Relaxed point defects in Si2ON2 (Cmc21)

Each is one defect in a periodic cell, named by the atoms that it adds and removes. Nearby atoms may have rearranged, and its site needn't be the most stable one. Unless it was free, the lattice is the bulk crystal's, which may come from another functional.

One interstitial Pd atom (N32O16PdSi32, charge +2), loosely relaxed in r2SCAN:
81
Lattice="8.8851 -5.5014 0 -8.8851 -5.5014 0 0 -5.5014 -9.7122" pbc="T T T"
O 0.063 -15.326 -9.451
O -0.009 -9.783 -9.455
O -4.469 -12.67 -9.398
O 4.373 -12.527 -9.439
Pd -0.39 -13.247 -9.162
N -2.225 -14.284 -8.96
N -6.955 -11.765 -8.958
N 1.688 -11.849 -8.985
N 6.907 -11.644 -8.951
N -6.344 -9.003 -8.957
N 2.512 -9.037 -8.971
N -2.553 -8.909 -8.957
N -1.846 -11.687 -8.949
Si -6.019 -9.132 -7.265
Si 2.929 -9.122 -7.305
Si -2.903 -9.022 -7.266
Si 6.101 -9.023 -7.251
Si 1.574 -6.39 -7.273
Si -1.566 -6.305 -7.267
Si 1.567 -11.86 -7.218
Si -1.581 -11.745 -7.177
O 4.539 -9.403 -7.232
O -0.009 -6.698 -7.061
O -4.449 -9.416 -7.005
O -0.014 -12.04 -6.853
N 2.47 -13.128 -6.523
N -2.512 -13.009 -6.51
N -6.95 -10.374 -6.531
N 2.055 -10.372 -6.524
N 7.019 -10.263 -6.533
N -1.959 -10.237 -6.513
N 2.525 -7.626 -6.54
N -2.544 -7.505 -6.534
Si 1.598 -10.209 -4.858
Si 2.87 -7.462 -4.857
Si -2.89 -7.376 -4.852
Si 1.576 -4.715 -4.851
Si -1.553 -10.116 -4.839
Si -6.022 -7.467 -4.843
Si 6.001 -7.378 -4.826
Si -1.546 -4.627 -4.841
O 0.031 -9.83 -4.646
O -4.464 -7.09 -4.599
O 4.428 -7.085 -4.59
O 0.022 -4.331 -4.573
N 1.911 -11.737 -4.106
N -1.951 -11.633 -4.097
N -6.354 -8.994 -4.103
N 2.534 -8.981 -4.108
N -2.48 -8.879 -4.093
N 6.4 -8.89 -4.095
N 1.906 -6.243 -4.112
N -1.96 -6.133 -4.11
Si -1.591 -6.291 -2.45
Si -2.889 -9.053 -2.443
Si 2.878 -9.128 -2.439
Si -7.323 -6.385 -2.435
Si 1.548 -6.386 -2.443
Si 7.307 -6.315 -2.435
Si 2.872 -3.641 -2.429
Si -2.882 -3.547 -2.429
O 4.45 -9.412 -2.157
O -0.036 -6.682 -2.159
O -0.018 -12.158 -2.149
O -4.435 -9.438 -2.148
N 1.977 -10.386 -1.676
N -1.923 -10.278 -1.684
N -6.404 -7.634 -1.673
N 2.453 -7.635 -1.671
N -2.57 -7.51 -1.701
N 6.346 -7.528 -1.666
N 1.941 -4.889 -1.669
N -1.942 -4.786 -1.667
Si -2.932 -7.353 -0.054
Si 2.839 -7.487 -0.011
Si -7.215 -4.759 -0.01
Si 1.527 -4.717 -0.017
Si 7.354 -4.721 -0.047
Si -1.567 -4.577 -0.017
Si 2.834 -2.012 -0.006
Si -2.938 -1.884 -0.002

One interstitial Pd atom (N32O16PdSi32), loosely relaxed in r2SCAN:
81
Lattice="8.8851 -5.5014 0 -8.8851 -5.5014 0 0 -5.5014 -9.7122" pbc="T T T"
Si -2.879 -12.898 -9.687
Si 2.865 -12.912 -9.696
Si -7.319 -10.156 -9.696
Si -1.554 -10.157 -9.696
Si 1.593 -10.157 -9.699
Si 7.305 -10.158 -9.699
Si -2.852 -7.411 -9.695
Si 2.892 -7.396 -9.687
O 0.019 -9.827 -9.45
O -0.007 -15.328 -9.448
O 4.449 -12.623 -9.435
O -4.436 -12.504 -9.383
N -2.476 -14.398 -8.913
N 2.495 -14.42 -8.94
N -6.955 -11.668 -8.945
N -1.917 -11.669 -8.944
N 1.936 -11.675 -8.938
N 6.961 -11.675 -8.938
N -2.483 -8.92 -8.94
N 2.486 -8.893 -8.912
Si -1.555 -11.806 -7.267
Si 1.584 -11.807 -7.262
Si -6.01 -9.06 -7.269
Si -2.864 -9.061 -7.269
Si -1.572 -6.307 -7.261
Si 1.566 -6.303 -7.268
Si 2.873 -9.044 -7.238
Si 6.024 -9.045 -7.239
O 0.014 -12.127 -7.006
O -4.438 -9.39 -7.022
O -0.003 -6.628 -7.008
O 4.449 -9.316 -6.944
N -2.473 -13.041 -6.499
N 2.513 -13.047 -6.519
N -6.948 -10.294 -6.516
N -1.929 -10.296 -6.516
N 1.968 -10.303 -6.505
N 6.929 -10.304 -6.504
N -2.501 -7.547 -6.518
N 2.486 -7.537 -6.5
Si -1.543 -10.151 -4.846
Si 1.6 -10.152 -4.833
Si -6.012 -7.407 -4.845
Si -2.86 -7.407 -4.844
Si 2.875 -7.389 -4.833
Si 6.022 -7.39 -4.832
Si -1.588 -4.652 -4.832
Si 1.555 -4.649 -4.845
O 0.029 -9.84 -4.599
O -4.436 -7.117 -4.592
O 4.449 -7.057 -4.596
O -0.016 -4.338 -4.597
N -1.927 -11.657 -4.083
N 1.977 -11.655 -4.077
N -6.437 -8.895 -4.094
N -2.435 -8.896 -4.093
N 2.513 -8.903 -4.078
N 6.383 -8.905 -4.078
N -1.964 -6.155 -4.076
N 1.94 -6.155 -4.084
O -4.437 -9.454 -2.384
Si -2.853 -9.068 -2.437
Si 2.875 -9.051 -2.404
Si -7.284 -6.315 -2.408
Si -1.59 -6.315 -2.407
Si 1.554 -6.308 -2.417
Si 7.343 -6.31 -2.416
Si -2.865 -3.55 -2.404
Si 2.865 -3.566 -2.437
O 0.029 -12.16 -2.168
O 4.447 -9.369 -2.15
O -0.017 -6.655 -2.167
N -1.896 -10.288 -1.678
N 1.95 -10.3 -1.655
N -6.336 -7.554 -1.655
N -2.536 -7.555 -1.655
N 2.493 -7.54 -1.655
N 6.403 -7.541 -1.655
N -1.941 -4.799 -1.655
N 1.908 -4.786 -1.678
Pd 4.445 -4.622 -0.024

One interstitial Pd atom (N32O16PdSi32, charge -2), loosely relaxed in r2SCAN:
81
Lattice="8.8851 -5.5014 0 -8.8851 -5.5014 0 0 -5.5014 -9.7122" pbc="T T T"
Si -2.911 -12.95 -9.706
Si 2.914 -12.948 -9.706
Si -1.582 -10.2 -9.697
Si 1.582 -10.198 -9.697
Si -1.375 -15.595 -9.624
Si 1.378 -15.593 -9.625
O -4.478 -12.574 -9.489
O 4.479 -12.568 -9.493
O 0 -9.906 -9.448
N -2.588 -14.447 -8.959
N 2.593 -14.446 -8.958
N -7.008 -11.712 -8.991
N 7.012 -11.716 -8.992
N -2.491 -8.948 -8.957
N 2.49 -8.946 -8.956
N -1.969 -11.707 -8.945
N 1.971 -11.705 -8.945
Pd 0.002 -15.225 -7.688
Si -1.582 -11.84 -7.277
Si 1.585 -11.839 -7.278
Si -5.976 -9.094 -7.282
Si 5.979 -9.095 -7.282
Si -2.834 -9.05 -7.276
Si 2.836 -9.049 -7.276
Si -1.451 -6.286 -7.324
Si 1.457 -6.286 -7.323
O 0.001 -12.166 -7.047
O -4.401 -9.384 -7.007
O 4.403 -9.383 -7.01
O 0.002 -6.945 -6.85
N -2.489 -13.087 -6.513
N 2.492 -13.085 -6.513
N -6.818 -10.359 -6.451
N 6.817 -10.361 -6.451
N -1.931 -10.324 -6.521
N 1.933 -10.324 -6.522
N -2.483 -7.543 -6.539
N 2.488 -7.541 -6.539
Si -2.864 -7.44 -4.872
Si 2.867 -7.439 -4.871
Si -1.575 -10.184 -4.839
Si 1.577 -10.182 -4.839
Si -6.025 -7.437 -4.838
Si 6.029 -7.438 -4.838
Si -1.597 -4.71 -4.825
Si 1.599 -4.709 -4.824
O 0.001 -9.871 -4.598
O -4.446 -7.136 -4.61
O 4.45 -7.137 -4.609
O 0.001 -4.423 -4.634
N -1.952 -11.69 -4.088
N 1.956 -11.689 -4.088
N -6.432 -8.933 -4.076
N -2.496 -8.945 -4.088
N 2.499 -8.944 -4.087
N 6.435 -8.934 -4.076
N -1.964 -6.208 -4.066
N 1.967 -6.207 -4.066
Si -2.886 -9.123 -2.397
Si 2.889 -9.122 -2.397
Si -1.58 -6.371 -2.404
Si 1.581 -6.37 -2.404
Si -7.292 -6.294 -2.39
Si 7.294 -6.295 -2.389
Si -2.828 -3.585 -2.413
Si 2.83 -3.585 -2.412
O 0.001 -12.084 -2.205
O -4.484 -9.375 -2.221
O 4.486 -9.375 -2.221
O 0.001 -6.665 -2.185
N -6.445 -7.607 -1.663
N -2.513 -7.594 -1.66
N 2.515 -7.593 -1.66
N 6.447 -7.608 -1.663
N -1.938 -4.851 -1.658
N 1.939 -4.851 -1.658
N -2.111 -10.392 -1.605
N 2.114 -10.392 -1.606
O 0.002 -9.512 -0.713
Si -2.83 -1.912 -0.003
Si 2.832 -1.912 -0.003

One interstitial Pd atom (N32O16PdSi32, charge -4), relaxed in r2SCAN:
81
Lattice="8.8851 -5.5014 0 -8.8851 -5.5014 0 0 -5.5014 -9.7122" pbc="T T T"
Si 2.898 -12.91 -9.696
Si 1.563 -10.143 -9.681
Si -2.829 -7.494 -9.71
Si 1.33 -15.58 -9.621
Si -1.595 -10.306 -9.61
Si 7.419 -10.157 -9.643
O 4.48 -12.587 -9.521
O -4.458 -12.514 -9.506
O -0.017 -9.877 -9.443
N 2.531 -14.404 -8.975
N -1.806 -11.897 -8.999
N -7.018 -11.679 -9.023
N 6.133 -9.056 -9.022
N 2.488 -8.886 -8.96
N -1.881 -6.278 -8.99
N 2.001 -11.636 -8.925
N -2.545 -9.023 -8.95
Pd -0.086 -15.081 -7.73
Si -1.01 -12.801 -7.604
Si 1.284 -6.142 -7.385
Si 5.967 -9.122 -7.293
Si -6.041 -9.027 -7.29
Si 2.83 -8.929 -7.264
Si -1.507 -6.336 -7.306
Si 1.635 -11.72 -7.238
Si -2.875 -9.108 -7.233
O -4.487 -9.332 -7.054
O 4.384 -9.296 -6.989
O 0.064 -11.779 -6.883
O -0.056 -6.997 -6.829
N -2.587 -7.523 -6.556
N 2.437 -7.425 -6.566
N -2.43 -13.148 -6.548
N 2.51 -13.004 -6.507
N 6.767 -10.414 -6.462
N -6.878 -10.277 -6.453
N -2.038 -10.277 -6.49
N 2.016 -10.223 -6.49
Si -1.601 -10.199 -4.932
Si -2.884 -7.475 -4.874
Si 2.866 -7.365 -4.911
Si 6.06 -7.417 -4.917
Si 1.554 -10.106 -4.84
Si -6.041 -7.384 -4.831
Si -1.646 -4.726 -4.838
Si 1.558 -4.658 -4.835
O 4.462 -7.12 -4.678
O -0.017 -9.846 -4.583
O -4.463 -7.154 -4.555
O -0.045 -4.452 -4.619
N -1.937 -11.707 -4.098
N 1.968 -11.615 -4.085
N -2.495 -8.956 -4.07
N -6.511 -8.865 -4.072
N 2.471 -8.856 -4.084
N 6.408 -8.939 -4.085
N -2.004 -6.219 -4.062
N 1.994 -6.134 -4.061
Si -2.916 -9.156 -2.425
Si 2.874 -9.059 -2.407
Si -1.615 -6.392 -2.398
Si 1.562 -6.319 -2.413
Si 7.281 -6.319 -2.417
Si -7.299 -6.238 -2.397
Si -2.824 -3.609 -2.413
Si 2.795 -3.541 -2.422
O -4.529 -9.386 -2.259
O 0.003 -12.07 -2.216
O 4.467 -9.327 -2.227
O -0.013 -6.665 -2.223
N -6.431 -7.551 -1.673
N -2.542 -7.64 -1.681
N 6.479 -7.647 -1.657
N 2.499 -7.533 -1.653
N 1.892 -4.796 -1.653
N -2.184 -10.445 -1.616
N 2.087 -10.324 -1.617
N -1.979 -4.894 -1.618
O -0.072 -9.646 -0.736
Si -2.911 -7.495 -0.006
Si 2.848 -1.859 -0.009

One interstitial Pd atom (N32O16PdSi32, charge -3, atomic moments summing to 0.6 μB), loosely relaxed in r2SCAN:
81
Lattice="8.8851 -5.5014 0 -8.8851 -5.5014 0 0 -5.5014 -9.7122" pbc="T T T"
Si 1.388 -15.55 -9.672
Si 1.557 -10.142 -9.691
Si 7.378 -10.137 -9.658
Si -2.808 -7.485 -9.7
Si -1.594 -10.304 -9.612
O 4.505 -12.567 -9.508
O -4.489 -12.493 -9.498
O -0.019 -9.881 -9.432
N 2.558 -14.393 -8.999
N -1.828 -11.898 -9.005
N -7.045 -11.65 -8.992
N 6.111 -9.046 -9.027
N 2.474 -8.874 -8.959
N -1.859 -6.255 -8.96
N 2.014 -11.631 -8.937
N -2.542 -9.02 -8.94
Pd -0.049 -14.919 -7.72
Si -1.041 -12.756 -7.612
Si 1.635 -11.722 -7.254
Si 5.983 -9.133 -7.298
Si -6.055 -9.023 -7.307
Si 2.855 -8.973 -7.278
Si -1.591 -6.38 -7.273
Si 1.445 -6.25 -7.322
Si -2.896 -9.151 -7.232
O -4.512 -9.369 -7.041
O 4.401 -9.318 -6.985
O 0.062 -11.759 -6.906
O -0.043 -6.8 -6.879
N -2.417 -13.167 -6.546
N 2.502 -13.01 -6.52
N 6.786 -10.429 -6.471
N -6.967 -10.273 -6.504
N -2.059 -10.315 -6.48
N 2.022 -10.232 -6.492
N -2.584 -7.574 -6.53
N 2.47 -7.465 -6.547
Si -1.602 -10.212 -4.925
Si 2.889 -7.378 -4.878
Si 6.076 -7.427 -4.911
Si 1.553 -10.112 -4.844
Si -2.897 -7.49 -4.845
Si -6.049 -7.388 -4.842
Si -1.649 -4.738 -4.834
Si 1.537 -4.659 -4.841
O 4.478 -7.119 -4.682
O -0.017 -9.834 -4.6
O -4.473 -7.156 -4.558
O -0.054 -4.457 -4.601
N -1.927 -11.718 -4.09
N 1.961 -11.621 -4.092
N -2.503 -8.972 -4.065
N 6.406 -8.95 -4.085
N -6.512 -8.875 -4.089
N 2.48 -8.868 -4.083
N -2.004 -6.231 -4.062
N 1.991 -6.138 -4.078
Si -2.932 -9.159 -2.422
Si 2.893 -9.054 -2.408
Si -1.614 -6.4 -2.396
Si 1.558 -6.32 -2.421
Si 7.285 -6.319 -2.411
Si -7.304 -6.239 -2.409
Si -2.813 -3.609 -2.407
Si 2.785 -3.542 -2.43
O -4.542 -9.39 -2.255
O 0.004 -12.053 -2.202
O 4.479 -9.33 -2.215
O -0.012 -6.684 -2.228
N -2.558 -7.64 -1.683
N -6.446 -7.548 -1.675
N 2.518 -7.523 -1.667
N 1.876 -4.792 -1.665
N -2.191 -10.444 -1.61
N 2.095 -10.323 -1.626
N 6.498 -7.649 -1.644
N -1.973 -4.899 -1.617
O -0.07 -9.664 -0.681
Si -2.945 -7.484 -0.016
Si 2.926 -7.387 -0.001
Si 2.821 -1.848 -0.014

One interstitial Pd atom (N32O16PdSi32, charge -1, atomic moments summing to 0.7 μB), loosely relaxed in r2SCAN:
81
Lattice="8.8851 -5.5014 0 -8.8851 -5.5014 0 0 -5.5014 -9.7122" pbc="T T T"
Si -2.918 -12.936 -9.711
Si -1.577 -10.199 -9.7
Si 1.579 -10.198 -9.699
Si -7.407 -10.117 -9.669
Si 7.411 -10.118 -9.669
O -4.486 -12.566 -9.484
O 4.488 -12.562 -9.487
O 0.001 -9.899 -9.442
N -2.591 -14.446 -8.965
N 2.595 -14.446 -8.965
N -7.017 -11.707 -8.976
N 7.021 -11.708 -8.975
N -2.492 -8.947 -8.955
N 2.493 -8.946 -8.954
N -1.971 -11.705 -8.948
N 1.974 -11.704 -8.948
Pd 0.001 -15.137 -7.662
Si -1.581 -11.84 -7.28
Si 1.583 -11.839 -7.28
Si -5.986 -9.089 -7.282
Si -2.851 -9.071 -7.277
Si 2.853 -9.07 -7.277
Si 5.989 -9.09 -7.282
Si -1.501 -6.326 -7.298
Si 1.504 -6.325 -7.299
O 0.001 -12.164 -7.052
O -4.418 -9.408 -7.004
O 4.42 -9.408 -7.005
O 0.001 -6.868 -6.883
N -2.492 -13.086 -6.518
N 2.494 -13.085 -6.518
N -6.883 -10.346 -6.482
N -1.934 -10.326 -6.522
N 1.936 -10.326 -6.522
N 6.885 -10.346 -6.482
N -2.503 -7.558 -6.535
N 2.506 -7.556 -6.535
Si -2.873 -7.442 -4.86
Si 2.876 -7.441 -4.861
Si -1.572 -10.184 -4.843
Si 1.576 -10.183 -4.843
Si -6.026 -7.437 -4.842
Si 6.029 -7.437 -4.842
Si -1.585 -4.705 -4.823
Si 1.588 -4.704 -4.823
O 0.002 -9.861 -4.601
O -4.45 -7.129 -4.606
O 4.453 -7.129 -4.606
O 0.001 -4.414 -4.594
N -1.947 -11.692 -4.091
N 1.95 -11.691 -4.092
N -6.421 -8.937 -4.086
N -2.501 -8.948 -4.09
N 2.504 -8.947 -4.091
N 6.423 -8.938 -4.086
N -1.963 -6.206 -4.077
N 1.967 -6.206 -4.077
Si -2.899 -9.112 -2.409
Si 2.901 -9.111 -2.409
Si -1.576 -6.369 -2.411
Si 1.578 -6.368 -2.411
Si -7.295 -6.304 -2.403
Si 7.298 -6.305 -2.402
Si -2.826 -3.588 -2.417
Si 2.829 -3.589 -2.417
O 0.002 -12.071 -2.193
O -4.486 -9.381 -2.209
O 4.488 -9.379 -2.208
O 0.001 -6.686 -2.192
N -6.446 -7.605 -1.662
N -2.517 -7.591 -1.663
N 2.519 -7.59 -1.663
N 6.45 -7.606 -1.662
N -1.931 -4.85 -1.662
N 1.932 -4.85 -1.662
N -2.096 -10.381 -1.625
N 2.098 -10.381 -1.625
O 0.002 -9.566 -0.523
Si 2.921 -7.433 0.001
Si -2.826 -1.919 -0.003
Si 2.828 -1.919 -0.003

One interstitial Pd atom (N32O16PdSi32, charge +1, atomic moments summing to 1 μB), loosely relaxed in r2SCAN:
81
Lattice="8.8851 -5.5014 0 -8.8851 -5.5014 0 0 -5.5014 -9.7122" pbc="T T T"
O 0.047 -15.431 -9.467
O 4.392 -12.552 -9.453
O -0.01 -9.802 -9.457
O -4.45 -12.649 -9.426
Pd -0.266 -13.185 -9.27
N 2.514 -14.487 -8.958
N -2.348 -14.363 -8.955
N 1.788 -11.783 -8.965
N 2.519 -9.009 -8.959
N -2.539 -8.904 -8.954
N -6.927 -11.754 -8.949
N 6.902 -11.663 -8.947
N -1.918 -11.648 -8.943
Si -6.028 -9.117 -7.272
Si 2.913 -9.11 -7.287
Si -2.898 -9.039 -7.271
Si 6.072 -9.046 -7.273
Si 1.572 -6.378 -7.276
Si -1.574 -6.314 -7.275
Si -1.586 -11.767 -7.219
Si 1.564 -11.843 -7.229
O 4.503 -9.404 -7.124
O -0.009 -6.689 -7.062
O -4.456 -9.404 -7.019
O -0.014 -12.031 -6.867
N 2.465 -13.114 -6.523
N -2.504 -13.033 -6.52
N -6.95 -10.363 -6.53
N 2.024 -10.354 -6.515
N -1.968 -10.261 -6.512
N 6.993 -10.285 -6.531
N 2.509 -7.612 -6.528
N -2.531 -7.528 -6.527
Si 1.587 -10.198 -4.852
Si 2.874 -7.454 -4.853
Si -2.887 -7.393 -4.851
Si 1.574 -4.706 -4.853
Si -1.563 -10.134 -4.845
Si -6.026 -7.458 -4.848
Si 6.012 -7.393 -4.842
Si -1.559 -4.644 -4.849
O 0.019 -9.833 -4.632
O -4.463 -7.1 -4.605
O 4.437 -7.096 -4.599
O 0.014 -4.35 -4.583
N 1.921 -11.723 -4.102
N -1.95 -11.648 -4.097
N -6.371 -8.977 -4.1
N 2.521 -8.967 -4.098
N -2.486 -8.895 -4.091
N 6.403 -8.902 -4.097
N 1.929 -6.223 -4.106
N -1.969 -6.145 -4.104
Si -2.88 -9.06 -2.433
Si 2.878 -9.115 -2.43
Si -7.317 -6.374 -2.43
Si 1.558 -6.367 -2.44
Si -1.593 -6.3 -2.441
Si 7.31 -6.315 -2.431
Si -2.872 -3.551 -2.43
Si 2.872 -3.626 -2.427
O -0.011 -12.162 -2.163
O -4.437 -9.433 -2.165
O 4.452 -9.402 -2.166
O -0.026 -6.67 -2.194
N 1.98 -10.375 -1.673
N -1.928 -10.291 -1.679
N -6.398 -7.621 -1.669
N 2.461 -7.616 -1.667
N -2.547 -7.527 -1.688
N 6.359 -7.537 -1.669
N 1.942 -4.869 -1.665
N -1.938 -4.79 -1.669
Si 2.845 -7.467 -0.003
Si -2.892 -7.388 -0.019
Si -7.243 -4.758 -0.006
Si 1.543 -4.699 -0.004
Si 7.327 -4.707 -0.021
Si -1.581 -4.602 -0.004
Si 2.865 -1.992 -0.001
Si -2.919 -1.892 -0.001
